Relaxed structures: I4/mmm In(001) on I4/mmm Ba2ZrS4(001)

9 cells of In(001) on 4 of Ba2ZrS4(001), with [010] along [010]; the film is strained by +0.0% and +0.0% in the plane and +0.4% along its normal. The learned potential PET-MAD placed the film on the substrate, for up to three pairs of terminations. DFT then relaxed up to 6 Å on each side of the interface, with the rest of the substrate held and the rest of the film rigid, and the same atoms of each slab alone.

The interface (Ba24In45S48Zr12), relaxed in r2SCAN+rVV10:
129
Lattice="9.917 0 0 0 9.917 0 0 0 48" pbc="T T F"
S 4.952 4.953 7.356
S 9.911 4.953 7.356
S 4.952 9.911 7.356
S 9.911 9.911 7.356
Ba 2.486 2.478 7.791
Ba 7.445 2.478 7.791
Ba 2.486 7.436 7.791
Ba 7.445 7.436 7.791
S 0.006 2.477 9.93
S 4.965 2.477 9.93
Zr 0.003 4.956 9.894
S 2.48 4.956 9.929
Zr 4.962 4.956 9.894
S 7.439 4.956 9.929
S 0.006 7.435 9.93
S 4.965 7.435 9.93
Zr 0.003 9.915 9.894
S 2.48 9.915 9.929
Zr 4.962 9.915 9.894
S 7.439 9.915 9.929
Ba 2.479 2.479 12.166
Ba 7.438 2.479 12.166
Ba 2.479 7.438 12.166
Ba 7.438 7.438 12.166
S 0 0 12.509
S 4.958 0 12.509
S 0 4.958 12.509
S 4.958 4.958 12.509
S 2.479 2.479 15.232
S 7.438 2.479 15.232
S 2.479 7.438 15.232
S 7.438 7.438 15.232
Ba 0 0 15.575
Ba 4.958 0 15.575
Ba 0 4.958 15.575
Ba 4.958 4.958 15.575
S 2.479 0 17.811
S 7.438 0 17.811
S 0 2.479 17.811
Zr 2.479 2.479 17.811
S 4.958 2.479 17.811
Zr 7.438 2.479 17.811
S 2.479 4.958 17.811
S 7.438 4.958 17.811
S 0 7.438 17.811
Zr 2.479 7.438 17.811
S 4.958 7.438 17.811
Zr 7.438 7.438 17.811
Ba 0 0 20.048
Ba 4.958 0 20.048
Ba 0 4.958 20.048
Ba 4.958 4.958 20.048
S 2.479 2.479 20.39
S 7.438 2.479 20.39
S 2.479 7.438 20.39
S 7.438 7.438 20.39
S 0 0 23.114
S 4.958 0 23.114
S 0 4.958 23.114
S 4.958 4.958 23.114
Ba 2.479 2.479 23.457
Ba 7.438 2.479 23.457
Ba 2.479 7.438 23.457
Ba 7.438 7.438 23.457
S 2.479 0.004 25.702
Zr 4.959 0 25.656
Zr 9.915 0 25.655
S 0.001 2.479 25.718
S 4.956 2.479 25.717
S 2.478 4.95 25.704
Zr 4.959 4.956 25.653
S 7.437 4.959 25.716
Zr 9.915 4.956 25.651
S 4.964 7.437 25.703
S 9.909 7.436 25.702
S 7.437 9.914 25.718
Ba 2.475 7.432 27.789
Ba 2.479 2.471 27.912
Ba 7.436 2.479 27.883
Ba 7.435 7.436 27.912
S 4.973 0.019 28.266
S 9.905 0.017 28.266
S 4.978 4.946 28.266
S 9.899 4.947 28.266
In 0.695 5.62 30.789
In 4.216 5.612 30.782
In 0.678 9.147 30.775
In 4.236 9.152 30.767
In 0.791 2.424 31.515
In 4.075 2.422 31.525
In 7.415 5.704 31.515
In 7.414 8.983 31.532
In 7.393 2.393 31.559
In 2.414 7.303 33.351
In 2.428 0.561 33.79
In 2.437 4.121 33.844
In 5.595 7.323 33.804
In 9.153 7.331 33.838
In 5.713 0.69 33.89
In 9.061 0.705 33.899
In 5.732 4.032 33.911
In 9.058 4.033 33.911
In 0.778 2.344 36.349
In 4.083 2.344 36.349
In 7.389 2.344 36.349
In 0.778 5.65 36.349
In 4.083 5.65 36.349
In 7.389 5.65 36.349
In 0.778 8.955 36.349
In 4.083 8.955 36.349
In 7.389 8.955 36.349
In 2.432 0.686 38.715
In 5.737 0.686 38.715
In 9.043 0.686 38.715
In 2.432 3.991 38.715
In 5.737 3.991 38.715
In 9.043 3.991 38.715
In 2.432 7.297 38.715
In 5.737 7.297 38.715
In 9.043 7.297 38.715
In 0.779 2.343 41.081
In 4.085 2.343 41.081
In 7.39 2.343 41.081
In 0.779 5.648 41.081
In 4.085 5.648 41.081
In 7.39 5.648 41.081
In 0.779 8.954 41.081
In 4.085 8.954 41.081
In 7.39 8.954 41.081

The strained slab of I4/mmm In(001) alone (In45), relaxed in r2SCAN+rVV10:
45
Lattice="9.917 0 0 0 9.917 0 0 0 23.04" pbc="T T F"
In 0.773 2.369 6.606
In 4.076 2.368 6.609
In 7.383 2.364 6.598
In 0.77 5.673 6.607
In 4.076 5.67 6.606
In 7.382 5.673 6.605
In 0.768 8.981 6.604
In 4.079 8.98 6.603
In 7.383 8.976 6.612
In 2.426 0.727 9.101
In 5.732 0.732 9.101
In 9.037 0.734 9.1
In 2.425 4.034 9.105
In 5.733 4.035 9.098
In 9.034 4.035 9.097
In 2.422 7.341 9.096
In 5.726 7.341 9.102
In 9.035 7.342 9.104
In 0.773 2.41 11.515
In 4.079 2.41 11.515
In 7.384 2.41 11.515
In 0.773 5.716 11.515
In 4.079 5.716 11.515
In 7.384 5.716 11.515
In 0.773 9.021 11.515
In 4.079 9.021 11.515
In 7.384 9.021 11.515
In 2.427 0.752 13.88
In 5.732 0.752 13.88
In 9.038 0.752 13.88
In 2.427 4.058 13.88
In 5.732 4.058 13.88
In 9.038 4.058 13.88
In 2.427 7.363 13.88
In 5.732 7.363 13.88
In 9.038 7.363 13.88
In 0.774 2.409 16.247
In 4.08 2.409 16.247
In 7.386 2.409 16.247
In 0.774 5.714 16.247
In 4.08 5.714 16.247
In 7.386 5.714 16.247
In 0.774 9.02 16.247
In 4.08 9.02 16.247
In 7.386 9.02 16.247
